Relaxed structures from a DFT study of an adlayer of atomic C on Si-terminated CoSi2(111)

They can include metastable forms and reference structures, such as a clean host or a free molecule. Learned potentials proposed many of the starting structures, and made any amorphous part.

A slab (CCo36Si72), relaxed in rev-vdW-DF2 with the first 54 atoms held:
109
Lattice="11.3475 0 0 -5.6737 9.8272 0 0 0 25" pbc="T T F"
Si 0 2.184 6
Si 3.783 2.184 6
Si 7.565 2.184 6
Si -1.891 5.46 6
Si 1.891 5.46 6
Si 5.674 5.46 6
Si -3.782 8.735 6
Si 0 8.735 6
Si 3.783 8.735 6
Co 1.891 1.092 6.772
Co 5.674 1.092 6.772
Co 9.456 1.092 6.772
Co 0 4.368 6.772
Co 3.783 4.368 6.772
Co 7.565 4.368 6.772
Co -1.891 7.643 6.772
Co 1.891 7.643 6.772
Co 5.674 7.643 6.772
Si 0 0 7.544
Si 3.783 0 7.544
Si 7.565 0 7.544
Si -1.891 3.276 7.544
Si 1.891 3.276 7.544
Si 5.674 3.276 7.544
Si -3.783 6.552 7.544
Si 0 6.552 7.544
Si 3.783 6.552 7.544
Si 1.891 1.092 9.088
Si 5.674 1.092 9.088
Si 9.456 1.092 9.088
Si 0 4.368 9.088
Si 3.783 4.368 9.088
Si 7.565 4.368 9.088
Si -1.891 7.643 9.088
Si 1.891 7.643 9.088
Si 5.674 7.643 9.088
Co 0 0 9.861
Co 3.783 0 9.861
Co 7.565 0 9.861
Co -1.891 3.276 9.861
Co 1.891 3.276 9.861
Co 5.674 3.276 9.861
Co -3.783 6.552 9.861
Co 0 6.552 9.861
Co 3.783 6.552 9.861
Si 0 2.184 10.633
Si 3.783 2.184 10.633
Si 7.565 2.184 10.633
Si -1.891 5.46 10.633
Si 1.891 5.46 10.633
Si 5.674 5.46 10.633
Si -3.782 8.735 10.633
Si 0 8.735 10.633
Si 3.783 8.735 10.633
Si -1.866 3.275 12.173
Si 1.912 3.258 12.188
Si 5.712 3.257 12.194
Si -3.769 6.539 12.184
Si 0.009 6.542 12.187
Si 3.789 6.522 12.196
Si -5.661 9.824 12.187
Si -1.866 9.822 12.18
Si 1.926 9.823 12.191
Co 3.813 2.174 12.928
Co 5.691 5.439 12.946
Co -3.77 8.731 12.925
Co 0.03 8.74 12.932
Co 3.802 8.714 12.94
Co 0.012 2.184 12.951
Co 7.614 2.177 12.956
Co 1.883 5.435 12.957
Co -1.886 5.458 12.962
Si 1.92 1.085 13.696
Si 5.708 1.099 13.72
Si 9.482 1.072 13.74
Si -0.007 4.356 13.739
Si 3.785 4.353 13.712
Si 7.576 4.357 13.725
Si 1.898 7.629 13.712
Si 5.697 7.628 13.709
Si -1.872 7.684 13.678
Si 0.024 2.11 15.234
Si 3.814 2.169 15.236
Si -1.871 5.581 15.21
Si -3.762 8.725 15.225
Si 3.795 8.654 15.244
Si 0.018 8.752 15.244
Si 7.646 2.15 15.268
Si 1.822 5.402 15.279
Si 5.684 5.426 15.255
Co 1.926 1.076 16.001
Co 5.735 1.12 16.034
Co 3.751 4.357 16.009
Co 1.893 7.592 16.017
Co 5.687 7.596 16.015
Co -1.876 7.679 16.003
Co 9.497 0.948 16.055
Co -0.125 4.305 16.114
Co 7.602 4.366 16.071
C -1.998 4.143 16.455
Si 3.823 0.022 16.696
Si 1.877 3.249 16.678
Si 5.649 3.308 16.664
Si 3.786 6.518 16.703
Si -3.773 6.617 16.718
Si -0.001 6.589 16.703
Si -5.585 9.748 16.678
Si 1.889 9.755 16.677
Si -1.341 2.707 17.359

A slab (CCo36Si72), relaxed in rev-vdW-DF2 with the first 54 atoms held:
109
Lattice="11.3475 0 0 -5.6737 9.8272 0 0 0 25" pbc="T T F"
Si 0 2.184 6
Si 3.783 2.184 6
Si 7.565 2.184 6
Si -1.891 5.46 6
Si 1.891 5.46 6
Si 5.674 5.46 6
Si -3.782 8.735 6
Si 0 8.735 6
Si 3.783 8.735 6
Co 1.891 1.092 6.772
Co 5.674 1.092 6.772
Co 9.456 1.092 6.772
Co 0 4.368 6.772
Co 3.783 4.368 6.772
Co 7.565 4.368 6.772
Co -1.891 7.643 6.772
Co 1.891 7.643 6.772
Co 5.674 7.643 6.772
Si 0 0 7.544
Si 3.783 0 7.544
Si 7.565 0 7.544
Si -1.891 3.276 7.544
Si 1.891 3.276 7.544
Si 5.674 3.276 7.544
Si -3.783 6.552 7.544
Si 0 6.552 7.544
Si 3.783 6.552 7.544
Si 1.891 1.092 9.088
Si 5.674 1.092 9.088
Si 9.456 1.092 9.088
Si 0 4.368 9.088
Si 3.783 4.368 9.088
Si 7.565 4.368 9.088
Si -1.891 7.643 9.088
Si 1.891 7.643 9.088
Si 5.674 7.643 9.088
Co 0 0 9.861
Co 3.783 0 9.861
Co 7.565 0 9.861
Co -1.891 3.276 9.861
Co 1.891 3.276 9.861
Co 5.674 3.276 9.861
Co -3.783 6.552 9.861
Co 0 6.552 9.861
Co 3.783 6.552 9.861
Si 0 2.184 10.633
Si 3.783 2.184 10.633
Si 7.565 2.184 10.633
Si -1.891 5.46 10.633
Si 1.891 5.46 10.633
Si 5.674 5.46 10.633
Si -3.782 8.735 10.633
Si 0 8.735 10.633
Si 3.783 8.735 10.633
Si -1.878 3.276 12.173
Si 1.893 3.256 12.194
Si 5.697 3.255 12.188
Si -3.752 6.545 12.187
Si 0.023 6.538 12.183
Si 3.814 6.522 12.198
Si -5.666 9.824 12.192
Si -1.875 9.82 12.178
Si 1.922 9.823 12.188
Co 3.789 2.172 12.928
Co 1.908 5.438 12.944
Co -3.773 8.742 12.934
Co 0.025 8.729 12.924
Co 3.804 8.714 12.939
Co -0.013 2.179 12.957
Co 7.592 2.182 12.952
Co 5.718 5.435 12.954
Co -1.862 5.459 12.964
Si 1.884 1.1 13.722
Si 5.676 1.086 13.695
Si 9.46 1.07 13.743
Si 0.018 4.358 13.726
Si 3.81 4.353 13.709
Si 7.599 4.354 13.739
Si 1.902 7.629 13.706
Si 5.7 7.627 13.712
Si -1.881 7.684 13.682
Si 7.559 2.105 15.231
Si 3.774 2.169 15.235
Si -1.891 5.574 15.213
Si 0.001 8.724 15.223
Si 3.796 8.652 15.243
Si -3.776 8.751 15.245
Si -0.062 2.152 15.271
Si 1.906 5.429 15.251
Si 5.768 5.4 15.278
Co 1.848 1.12 16.034
Co 5.655 1.075 16
Co 3.834 4.357 16.005
Co 1.899 7.598 16.013
Co 5.694 7.59 16.017
Co -1.885 7.677 16.006
Co 9.429 0.943 16.06
Co 7.71 4.299 16.115
Co -0.014 4.372 16.071
C -1.759 4.129 16.456
Si 3.755 0.02 16.7
Si 5.701 3.245 16.677
Si 1.93 3.309 16.661
Si 3.791 6.516 16.703
Si -3.763 6.586 16.703
Si 0.008 6.617 16.717
Si 1.811 9.747 16.681
Si 5.69 9.755 16.678
Si 8.912 2.702 17.362

A slab (CCo36Si72), relaxed in rev-vdW-DF2 with the first 54 atoms held:
109
Lattice="11.3475 0 0 -5.6737 9.8272 0 0 0 25" pbc="T T F"
Si 0 2.184 6
Si 3.783 2.184 6
Si 7.565 2.184 6
Si -1.891 5.46 6
Si 1.891 5.46 6
Si 5.674 5.46 6
Si -3.782 8.735 6
Si 0 8.735 6
Si 3.783 8.735 6
Co 1.891 1.092 6.772
Co 5.674 1.092 6.772
Co 9.456 1.092 6.772
Co 0 4.368 6.772
Co 3.783 4.368 6.772
Co 7.565 4.368 6.772
Co -1.891 7.643 6.772
Co 1.891 7.643 6.772
Co 5.674 7.643 6.772
Si 0 0 7.544
Si 3.783 0 7.544
Si 7.565 0 7.544
Si -1.891 3.276 7.544
Si 1.891 3.276 7.544
Si 5.674 3.276 7.544
Si -3.783 6.552 7.544
Si 0 6.552 7.544
Si 3.783 6.552 7.544
Si 1.891 1.092 9.088
Si 5.674 1.092 9.088
Si 9.456 1.092 9.088
Si 0 4.368 9.088
Si 3.783 4.368 9.088
Si 7.565 4.368 9.088
Si -1.891 7.643 9.088
Si 1.891 7.643 9.088
Si 5.674 7.643 9.088
Co 0 0 9.861
Co 3.783 0 9.861
Co 7.565 0 9.861
Co -1.891 3.276 9.861
Co 1.891 3.276 9.861
Co 5.674 3.276 9.861
Co -3.783 6.552 9.861
Co 0 6.552 9.861
Co 3.783 6.552 9.861
Si 0 2.184 10.633
Si 3.783 2.184 10.633
Si 7.565 2.184 10.633
Si -1.891 5.46 10.633
Si 1.891 5.46 10.633
Si 5.674 5.46 10.633
Si -3.782 8.735 10.633
Si 0 8.735 10.633
Si 3.783 8.735 10.633
Si -1.863 3.257 12.186
Si 1.915 3.283 12.195
Si 5.694 3.262 12.188
Si -3.758 6.532 12.193
Si 0.016 6.537 12.177
Si 3.811 6.539 12.177
Si -5.628 9.806 12.194
Si -1.893 9.806 12.194
Si 1.913 9.805 12.188
Co 0.029 2.169 12.932
Co 3.796 2.171 12.932
Co 7.584 2.167 12.936
Co -1.869 5.444 12.94
Co 5.692 5.448 12.939
Co -0.01 8.722 12.929
Co 3.83 8.725 12.928
Co 1.911 5.469 12.973
Co -3.763 8.694 12.979
Si 1.908 1.068 13.717
Si 5.678 1.082 13.709
Si 9.481 1.085 13.71
Si 0.014 4.355 13.705
Si 3.801 4.355 13.701
Si 7.579 4.359 13.708
Si 1.906 7.657 13.655
Si -1.87 7.612 13.759
Si 5.681 7.614 13.76
Si 0.036 2.167 15.247
Si 3.781 2.168 15.245
Si 7.582 2.201 15.239
Si -1.891 5.418 15.239
Si 5.703 5.419 15.24
Si -0.02 8.758 15.229
Si 3.83 8.758 15.229
Si 1.904 5.43 15.281
Si -3.768 8.647 15.306
Co 1.905 7.853 15.94
Co 1.908 1.02 16.018
Co 5.658 1.095 16.022
Co 9.499 1.097 16.025
Co 0.012 4.354 16.002
Co 3.795 4.355 15.998
Co 7.579 4.36 16.024
Co -1.793 7.575 16.105
Co 5.602 7.576 16.106
Si 7.577 0.146 16.663
Si 1.902 3.209 16.671
Si -1.877 3.267 16.695
Si 5.677 3.268 16.697
Si -3.775 6.537 16.74
Si -1.879 9.806 16.713
Si 5.681 9.807 16.708
Si 0.077 6.443 16.957
Si 3.728 6.445 16.955
C 1.902 6.713 17.318

A slab (C4Co36Si72), relaxed in rev-vdW-DF2 with the first 54 atoms held:
112
Lattice="11.3475 0 0 -5.6737 9.8272 0 0 0 25" pbc="T T F"
Si 0 2.184 6
Si 3.783 2.184 6
Si 7.565 2.184 6
Si -1.891 5.46 6
Si 1.891 5.46 6
Si 5.674 5.46 6
Si -3.782 8.735 6
Si 0 8.735 6
Si 3.783 8.735 6
Co 1.891 1.092 6.772
Co 5.674 1.092 6.772
Co 9.456 1.092 6.772
Co 0 4.368 6.772
Co 3.783 4.368 6.772
Co 7.565 4.368 6.772
Co -1.891 7.643 6.772
Co 1.891 7.643 6.772
Co 5.674 7.643 6.772
Si 0 0 7.544
Si 3.783 0 7.544
Si 7.565 0 7.544
Si -1.891 3.276 7.544
Si 1.891 3.276 7.544
Si 5.674 3.276 7.544
Si -3.783 6.552 7.544
Si 0 6.552 7.544
Si 3.783 6.552 7.544
Si 1.891 1.092 9.088
Si 5.674 1.092 9.088
Si 9.456 1.092 9.088
Si 0 4.368 9.088
Si 3.783 4.368 9.088
Si 7.565 4.368 9.088
Si -1.891 7.643 9.088
Si 1.891 7.643 9.088
Si 5.674 7.643 9.088
Co 0 0 9.861
Co 3.783 0 9.861
Co 7.565 0 9.861
Co -1.891 3.276 9.861
Co 1.891 3.276 9.861
Co 5.674 3.276 9.861
Co -3.783 6.552 9.861
Co 0 6.552 9.861
Co 3.783 6.552 9.861
Si 0 2.184 10.633
Si 3.783 2.184 10.633
Si 7.565 2.184 10.633
Si -1.891 5.46 10.633
Si 1.891 5.46 10.633
Si 5.674 5.46 10.633
Si -3.782 8.735 10.633
Si 0 8.735 10.633
Si 3.783 8.735 10.633
Si 3.769 0.012 12.166
Si 7.546 0.038 12.178
Si -1.875 3.274 12.192
Si 1.909 3.281 12.167
Si 5.666 3.269 12.179
Si 3.787 6.548 12.178
Si 7.575 6.516 12.174
Si 0.006 6.577 12.18
Si -5.663 9.824 12.176
Co 1.9 5.475 12.939
Co -3.78 8.693 12.944
Co 3.766 8.767 12.909
Co 0.036 2.181 12.964
Co 3.769 2.177 12.996
Co 7.561 2.206 12.976
Co 5.675 5.437 12.966
Co -1.862 5.456 12.963
Co -0.023 8.78 12.959
Si 1.871 1.042 13.737
Si 9.472 1.127 13.717
Si 0.043 4.355 13.699
Si 3.785 4.361 13.733
Si 7.575 4.397 13.735
Si -1.884 7.643 13.718
Si 5.615 7.617 13.678
Si 1.878 7.688 13.664
Si 5.677 1.131 13.774
Si 3.703 1.997 15.224
Si -1.759 5.453 15.226
Si 1.905 5.575 15.183
Si -3.918 8.63 15.159
Si -0.025 8.806 15.233
Si 3.707 8.808 15.187
Si 0.103 2.163 15.281
Si 7.54 2.279 15.281
Si 5.633 5.473 15.294
Co 9.436 1.18 16.018
Co 1.85 7.726 15.984
Co 5.509 7.674 15.979
Co 1.878 0.839 16.096
Co 0.136 4.374 16.071
Co 3.654 4.358 16.055
Co 7.675 4.53 16.084
Co -1.906 7.578 16.074
Co 5.64 1.224 16.185
Si -1.796 3.317 16.635
C 1.85 4.111 16.562
C -3.062 6.167 16.596
Si 7.579 0.057 16.665
Si 0.06 6.595 16.688
Si 3.692 6.598 16.655
Si 5.513 9.826 16.652
C 4.398 2.741 16.959
Si 6.049 3.467 17.048
C -3.076 9.045 16.982
Si -1.355 9.589 17.185
Si 2.558 2.563 17.377
Si -4.113 7.513 17.381

A slab (C4Co36Si72), relaxed in rev-vdW-DF2 with the first 54 atoms held:
112
Lattice="11.3475 0 0 -5.6737 9.8272 0 0 0 25" pbc="T T F"
Si 0 2.184 6
Si 3.783 2.184 6
Si 7.565 2.184 6
Si -1.891 5.46 6
Si 1.891 5.46 6
Si 5.674 5.46 6
Si -3.782 8.735 6
Si 0 8.735 6
Si 3.783 8.735 6
Co 1.891 1.092 6.772
Co 5.674 1.092 6.772
Co 9.456 1.092 6.772
Co 0 4.368 6.772
Co 3.783 4.368 6.772
Co 7.565 4.368 6.772
Co -1.891 7.643 6.772
Co 1.891 7.643 6.772
Co 5.674 7.643 6.772
Si 0 0 7.544
Si 3.783 0 7.544
Si 7.565 0 7.544
Si -1.891 3.276 7.544
Si 1.891 3.276 7.544
Si 5.674 3.276 7.544
Si -3.783 6.552 7.544
Si 0 6.552 7.544
Si 3.783 6.552 7.544
Si 1.891 1.092 9.088
Si 5.674 1.092 9.088
Si 9.456 1.092 9.088
Si 0 4.368 9.088
Si 3.783 4.368 9.088
Si 7.565 4.368 9.088
Si -1.891 7.643 9.088
Si 1.891 7.643 9.088
Si 5.674 7.643 9.088
Co 0 0 9.861
Co 3.783 0 9.861
Co 7.565 0 9.861
Co -1.891 3.276 9.861
Co 1.891 3.276 9.861
Co 5.674 3.276 9.861
Co -3.783 6.552 9.861
Co 0 6.552 9.861
Co 3.783 6.552 9.861
Si 0 2.184 10.633
Si 3.783 2.184 10.633
Si 7.565 2.184 10.633
Si -1.891 5.46 10.633
Si 1.891 5.46 10.633
Si 5.674 5.46 10.633
Si -3.782 8.735 10.633
Si 0 8.735 10.633
Si 3.783 8.735 10.633
Si 3.798 0.028 12.173
Si 9.438 3.243 12.177
Si 1.884 3.28 12.165
Si 5.663 3.288 12.176
Si -3.745 6.548 12.188
Si 3.78 6.55 12.164
Si -0.003 6.564 12.17
Si -5.645 9.811 12.188
Si 1.896 9.807 12.183
Co 5.687 5.483 12.934
Co 3.796 8.715 12.943
Co 0 2.168 12.958
Co 3.769 2.225 12.981
Co 7.529 2.161 12.95
Co -1.865 5.43 12.962
Co 1.866 5.465 12.964
Co -3.731 8.736 12.96
Co -0.005 8.753 12.963
Si 1.896 1.092 13.716
Si 9.424 1.072 13.69
Si -0.014 4.317 13.682
Si 7.55 4.354 13.682
Si 3.786 4.452 13.712
Si -1.858 7.614 13.719
Si 1.886 7.652 13.714
Si 5.709 7.671 13.717
Si 5.643 1.095 13.753
Si -0.055 2.122 15.228
Si 3.832 2.39 15.196
Si -1.845 5.341 15.234
Si 1.813 5.397 15.178
Si 5.719 5.511 15.221
Si 3.795 8.731 15.234
Si 7.497 2.151 15.256
Si -3.65 8.739 15.253
Si 0.048 8.794 15.26
Co 9.418 1.067 16.006
Co 7.596 4.372 15.991
Co 1.913 7.674 16.025
Co 5.81 7.716 16.048
Co 1.892 1.155 16.051
Co 5.523 1.163 16.13
Co 0.051 4.258 16.121
Co 3.816 4.525 16.099
Co -1.681 7.445 16.057
C -0.432 6.053 16.442
Si 11.319 0.034 16.638
C 1.205 2.893 16.564
Si -3.714 6.521 16.617
Si 7.506 0.042 16.691
Si 9.36 3.19 16.72
Si 5.735 3.396 16.683
C 3.701 1.361 16.948
C 2.472 5.937 16.861
Si 4.115 6.729 16.909
Si -1.834 9.39 17.008
Si 2.868 2.995 17.464
Si 0.853 6.329 17.853

A slab (C6Co36Si72), relaxed in rev-vdW-DF2 with the first 54 atoms held:
114
Lattice="11.3475 0 0 -5.6737 9.8272 0 0 0 25" pbc="T T F"
Si 0 2.184 6
Si 3.783 2.184 6
Si 7.565 2.184 6
Si -1.891 5.46 6
Si 1.891 5.46 6
Si 5.674 5.46 6
Si -3.782 8.735 6
Si 0 8.735 6
Si 3.783 8.735 6
Co 1.891 1.092 6.772
Co 5.674 1.092 6.772
Co 9.456 1.092 6.772
Co 0 4.368 6.772
Co 3.783 4.368 6.772
Co 7.565 4.368 6.772
Co -1.891 7.643 6.772
Co 1.891 7.643 6.772
Co 5.674 7.643 6.772
Si 0 0 7.544
Si 3.783 0 7.544
Si 7.565 0 7.544
Si -1.891 3.276 7.544
Si 1.891 3.276 7.544
Si 5.674 3.276 7.544
Si -3.783 6.552 7.544
Si 0 6.552 7.544
Si 3.783 6.552 7.544
Si 1.891 1.092 9.088
Si 5.674 1.092 9.088
Si 9.456 1.092 9.088
Si 0 4.368 9.088
Si 3.783 4.368 9.088
Si 7.565 4.368 9.088
Si -1.891 7.643 9.088
Si 1.891 7.643 9.088
Si 5.674 7.643 9.088
Co 0 0 9.861
Co 3.783 0 9.861
Co 7.565 0 9.861
Co -1.891 3.276 9.861
Co 1.891 3.276 9.861
Co 5.674 3.276 9.861
Co -3.783 6.552 9.861
Co 0 6.552 9.861
Co 3.783 6.552 9.861
Si 0 2.184 10.633
Si 3.783 2.184 10.633
Si 7.565 2.184 10.633
Si -1.891 5.46 10.633
Si 1.891 5.46 10.633
Si 5.674 5.46 10.633
Si -3.782 8.735 10.633
Si 0 8.735 10.633
Si 3.783 8.735 10.633
Si 3.812 0.044 12.172
Si 7.57 0.009 12.182
Si -1.887 3.301 12.15
Si 1.893 3.263 12.169
Si 5.707 3.298 12.18
Si 3.819 6.469 12.204
Si 7.519 6.526 12.185
Si 0.006 6.586 12.161
Si 5.686 9.798 12.165
Co -0.005 2.151 12.929
Co -1.908 5.529 12.928
Co -3.749 8.747 12.909
Co 3.775 8.679 12.901
Co 3.796 2.23 12.982
Co 7.614 2.209 12.997
Co 1.856 5.445 12.964
Co 0.01 8.771 12.971
Co 5.7 5.38 13.275
Si -0.075 4.335 13.629
Si 5.693 7.655 13.619
Si 9.476 0.991 13.671
Si 1.896 1.08 13.688
Si 5.691 1.136 13.684
Si 1.879 7.633 13.704
Si -1.875 7.713 13.701
Si 3.705 4.387 13.784
Si 7.671 4.364 13.834
Si -1.818 5.68 15.146
Si -0.025 2.081 15.182
Si 1.622 5.321 15.188
Si 3.772 8.569 15.215
Si -3.696 8.732 15.223
Si 3.738 2.189 15.256
Si 7.779 2.153 15.258
Si 0.003 8.844 15.265
Si 5.869 4.888 15.61
Co 5.76 7.589 15.846
Co 9.528 0.894 16.025
Co 1.876 1.09 16.031
Co 5.729 1.25 16.012
Co -0.365 4.194 15.961
Co 1.729 7.601 16.011
Co -1.795 7.707 16.146
C 9.622 2.748 16.232
Co 3.428 4.303 16.179
C 4.998 3.241 16.349
Co 8.27 4.198 16.252
Si 5.743 9.686 16.559
Si 1.888 9.788 16.621
Si 3.793 0.094 16.678
C -0.089 7.197 16.652
Si 4.178 6.423 16.828
Si 1.608 3.1 16.937
C 2.452 5.895 16.948
Si -3.568 6.441 16.989
C 5.975 6.103 17.177
Si 6.537 3.018 17.313
Si 0.702 5.767 17.571
C 0.24 4.012 17.9
Si -1.548 3.481 18.005

A slab (C6Co36Si72), relaxed in rev-vdW-DF2 with the first 54 atoms held:
114
Lattice="11.3475 0 0 -5.6737 9.8272 0 0 0 25" pbc="T T F"
Si 0 2.184 6
Si 3.783 2.184 6
Si 7.565 2.184 6
Si -1.891 5.46 6
Si 1.891 5.46 6
Si 5.674 5.46 6
Si -3.782 8.735 6
Si 0 8.735 6
Si 3.783 8.735 6
Co 1.891 1.092 6.772
Co 5.674 1.092 6.772
Co 9.456 1.092 6.772
Co 0 4.368 6.772
Co 3.783 4.368 6.772
Co 7.565 4.368 6.772
Co -1.891 7.643 6.772
Co 1.891 7.643 6.772
Co 5.674 7.643 6.772
Si 0 0 7.544
Si 3.783 0 7.544
Si 7.565 0 7.544
Si -1.891 3.276 7.544
Si 1.891 3.276 7.544
Si 5.674 3.276 7.544
Si -3.783 6.552 7.544
Si 0 6.552 7.544
Si 3.783 6.552 7.544
Si 1.891 1.092 9.088
Si 5.674 1.092 9.088
Si 9.456 1.092 9.088
Si 0 4.368 9.088
Si 3.783 4.368 9.088
Si 7.565 4.368 9.088
Si -1.891 7.643 9.088
Si 1.891 7.643 9.088
Si 5.674 7.643 9.088
Co 0 0 9.861
Co 3.783 0 9.861
Co 7.565 0 9.861
Co -1.891 3.276 9.861
Co 1.891 3.276 9.861
Co 5.674 3.276 9.861
Co -3.783 6.552 9.861
Co 0 6.552 9.861
Co 3.783 6.552 9.861
Si 0 2.184 10.633
Si 3.783 2.184 10.633
Si 7.565 2.184 10.633
Si -1.891 5.46 10.633
Si 1.891 5.46 10.633
Si 5.674 5.46 10.633
Si -3.782 8.735 10.633
Si 0 8.735 10.633
Si 3.783 8.735 10.633
Si 3.778 0.049 12.165
Si 7.599 0.019 12.178
Si 5.7 3.247 12.162
Si -1.88 3.303 12.15
Si 1.906 3.27 12.17
Si 3.806 6.478 12.188
Si 7.508 6.543 12.187
Si 0.003 6.6 12.155
Si 5.677 9.801 12.16
Co 0.022 2.149 12.934
Co -1.909 5.548 12.921
Co 3.802 8.672 12.928
Co 0.02 8.801 12.939
Co 3.78 2.213 13.037
Co 7.628 2.215 13.009
Co 1.845 5.46 12.958
Co -3.809 8.751 12.956
Co 5.667 5.353 13.103
Si -0.081 4.333 13.591
Si -1.877 7.756 13.649
Si 9.498 1.012 13.659
Si 1.901 1.087 13.741
Si 5.692 1.163 13.715
Si 1.886 7.644 13.701
Si 5.676 7.576 13.711
Si 3.687 4.377 13.782
Si 7.655 4.386 13.789
Si 0.046 2.12 15.204
Si 1.586 5.353 15.154
Si -1.772 5.814 15.151
Si 3.839 8.619 15.21
Si -3.827 8.704 15.218
Si 0.12 8.915 15.174
Si 7.862 2.248 15.266
Si 3.771 2.216 15.361
Si 5.802 5.134 15.421
Co -0.383 4.279 15.908
Co 9.62 0.946 15.997
Co 1.833 7.725 16.029
Co -1.854 7.927 16.009
Co 5.869 1.33 16.061
Co 5.777 7.417 16.055
Co 1.929 1.031 16.163
C 9.64 2.813 16.206
Co 3.384 4.41 16.219
C 5.019 3.457 16.31
Co 8.272 4.338 16.266
Si 7.683 0.056 16.587
C -2.534 9.584 16.599
Si -3.624 6.521 16.69
Si 5.717 9.633 16.689
Si 1.573 3.187 16.938
C 2.312 5.937 16.907
Si 3.916 6.748 16.877
C -0.1 7.694 16.961
Si 6.55 3.223 17.249
Si 0.51 5.949 17.367
Si -0.793 9.485 17.468
Si -1.567 3.594 17.949
C 0.193 4.174 17.873

A slab (C6Co36Si72), relaxed in rev-vdW-DF2 with the first 54 atoms held:
114
Lattice="11.3475 0 0 -5.6737 9.8272 0 0 0 25" pbc="T T F"
Si 0 2.184 6
Si 3.783 2.184 6
Si 7.565 2.184 6
Si -1.891 5.46 6
Si 1.891 5.46 6
Si 5.674 5.46 6
Si -3.782 8.735 6
Si 0 8.735 6
Si 3.783 8.735 6
Co 1.891 1.092 6.772
Co 5.674 1.092 6.772
Co 9.456 1.092 6.772
Co 0 4.368 6.772
Co 3.783 4.368 6.772
Co 7.565 4.368 6.772
Co -1.891 7.643 6.772
Co 1.891 7.643 6.772
Co 5.674 7.643 6.772
Si 0 0 7.544
Si 3.783 0 7.544
Si 7.565 0 7.544
Si -1.891 3.276 7.544
Si 1.891 3.276 7.544
Si 5.674 3.276 7.544
Si -3.783 6.552 7.544
Si 0 6.552 7.544
Si 3.783 6.552 7.544
Si 1.891 1.092 9.088
Si 5.674 1.092 9.088
Si 9.456 1.092 9.088
Si 0 4.368 9.088
Si 3.783 4.368 9.088
Si 7.565 4.368 9.088
Si -1.891 7.643 9.088
Si 1.891 7.643 9.088
Si 5.674 7.643 9.088
Co 0 0 9.861
Co 3.783 0 9.861
Co 7.565 0 9.861
Co -1.891 3.276 9.861
Co 1.891 3.276 9.861
Co 5.674 3.276 9.861
Co -3.783 6.552 9.861
Co 0 6.552 9.861
Co 3.783 6.552 9.861
Si 0 2.184 10.633
Si 3.783 2.184 10.633
Si 7.565 2.184 10.633
Si -1.891 5.46 10.633
Si 1.891 5.46 10.633
Si 5.674 5.46 10.633
Si -3.782 8.735 10.633
Si 0 8.735 10.633
Si 3.783 8.735 10.633
Si 3.78 0.043 12.168
Si 7.582 0.019 12.19
Si 5.708 3.245 12.157
Si -1.876 3.296 12.151
Si 1.899 3.269 12.165
Si 3.798 6.489 12.173
Si 7.527 6.535 12.174
Si -0.004 6.616 12.159
Si 5.686 9.781 12.164
Co 0.023 2.136 12.928
Co -1.897 5.532 12.922
Co 3.789 8.669 12.92
Co 3.785 2.226 13.021
Co 7.632 2.218 13.019
Co 1.836 5.473 12.952
Co -3.792 8.727 12.968
Co -0.003 8.813 12.994
Co 5.682 5.368 13.061
Si -0.07 4.318 13.599
Si 9.495 1.004 13.654
Si 1.916 1.073 13.712
Si 5.695 1.172 13.725
Si 3.688 4.407 13.734
Si 5.661 7.581 13.698
Si -1.873 7.72 13.666
Si 1.861 7.665 13.705
Si 7.657 4.389 13.808
Si 1.597 5.332 15.149
Si -1.735 5.707 15.139
Si 0.072 2.038 15.197
Si -3.803 8.61 15.222
Si 3.817 8.607 15.204
Si 3.797 2.301 15.311
Si 7.887 2.255 15.278
Si 5.635 5.235 15.336
Si 0.057 8.97 15.316
Co -0.318 4.173 15.924
Co 9.602 0.907 15.99
Co 5.844 1.421 16.048
Co 1.799 7.672 16.012
Co 1.947 1.006 16.096
Co 5.795 7.412 16.058
Co -1.757 7.763 16.066
C 9.697 2.748 16.217
Co 3.422 4.424 16.16
C 5.092 3.588 16.257
Co 8.433 4.274 16.37
C -2.558 9.382 16.443
Si 7.632 0.052 16.621
C -0.06 7.323 16.603
Si -3.656 6.41 16.669
Si 5.724 9.625 16.657
Si 1.693 3.106 16.894
C 2.362 5.899 16.891
Si 3.916 6.796 16.909
Si 6.607 3.308 17.19
Si 4.05 0.784 17.392
Si 0.608 5.768 17.443
C 0.312 3.985 17.88
Si -1.45 3.442 18.007
